Hf4Co2NiPd (Pmm2)

This crystal was derived from Hf2CoNi (Amm2; itself a constructed crystal) by making a 1 + 1 superlattice of Ni and Pd (001) planes (on the ordered crystal's own axes).

How was it computed?
r2SCAN: meta-GGA DFT (VASP), gave the structure
HSE06: hybrid DFT (VASP), at the r2SCAN geometry
PBEsol: plane-wave DFT (VASP), relaxed for itself
PET-OMat-S: machine-learned potential, relaxed for itself

Computing times, on virtual CPUs of a shared Intel Xeon server
Method | k-points | One run
r2SCAN (VASP) | 11×9×4 | not given
r2SCAN (GPAW) | 11×9×4 | 6 min on 8 CPUs
PBEsol (VASP) | 11×9×4 | not given
OFR2 (VASP) | 11×9×4 | not given
LAK (VASP) | 11×9×4 | not given
HSE06 (VASP) | 10×8×4 | not given
PET-OMat-S | n/a | under 1 s on 1 CPU
One run is the wall time to compute the 8-atom cell from scratch, at fixed geometry with those k-points, plus any analysis of its bands, orbitals and charges, which differs between methods. HSE06 (VASP) takes its exact exchange from every second k-point along each axis.

The properties listed below are for a state with no moment on Co or Ni. HSE06 tends to make a metal's bands too wide and its moments too large, so a GGA is often nearer to measurement. The density of states is a broadened average over interpolated bands, and can be 20% or more from the value at the Fermi level itself. The k-mesh alone can make changes of about 3% in the density of states, so its trend here is hardly resolved.

Where are the atoms?
The crystal is orthorhombic (Pmm2). Its primitive cell in fractional coordinates:
a, b, c = 3.199, 4.174, 9.771 Å; α, β, γ = 90°, 90°, 90°
Co 0.5 0 0.7643
Co 0 0 0.2746
Pd 0.5 0.5 0.9438
Ni 0 0.5 0.4425
Hf 0.5 0 0.4995
Hf 0 0 0.0079
Hf 0 0.5 0.7101
Hf 0.5 0.5 0.2285

What is known of its stability?
At 0 K, PET-OMat-S finds no imaginary vibration in a supercell of 64 atoms.

What does the calculation predict?
Property | r2SCAN | HSE06 | PBEsol | PET-OMat-S
Formation energy (eV/atom) | −0.444 | n/a | −0.509 | −0.493
Volume per atom (Å³) | 16.31 | n/a | 16.03 | 16.66
Bulk modulus (GPa) | n/a | n/a | n/a | 152
Density of states within 0.4 eV of E_F (states/eV per atom) | 0.70 | 0.50 | 0.72 | n/a

It has no band gap in r2SCAN, and the states at the Fermi level are mainly Hf d and Co d. It has none in HSE06 either.